Relaxed structures from a DFT study of gaseous C2H2; name: acetylene

They can include metastable forms and fragments. An ion may have rearranged or come apart. Learned potentials proposed many of the starting structures.

The neutral form of the molecule with SMILES C#C (2 C and 2 H atoms, singlet), relaxed in ωB97X-D3(BJ):
4
pbc="F F F"
C -0.533 -0.21 -0.171
C 0.533 0.21 0.171
H -1.484 -0.584 -0.475
H 1.484 0.584 0.475

The cation of the molecule with SMILES C#C (2 C and 2 H atoms, charge +1, doublet), relaxed in ωB97X-D3(BJ):
4
pbc="F F F"
C -0.616 -0.043 -0.066
C 0.616 0.043 0.066
H -1.69 -0.118 -0.182
H 1.69 0.118 0.182
